Relaxed structures: Cs4HFI2

In Cs4HFI2, every I atom was replaced by Cl or Br. Each began in the structure of Cs4HFI2, and the atoms and the lattice relaxed within its symmetry.

Cs4HFBr2 (Cmmm), held on the lattice of Cs4HFI2, relaxed in PBE (GPAW):
{"group": "Cmmm", "cell": {"a": 12.48, "b": 13.02, "c": 4.323}, "sites": [["Br", "4e", 0.25, 0.25, 0], ["Cs", "4h", 0.1647, 0, 0.5], ["Cs", "4j", 0, 0.3278, 0.5], ["F", "2a", 0, 0, 0], ["H", "2b", 0, 0.5, 0]]}
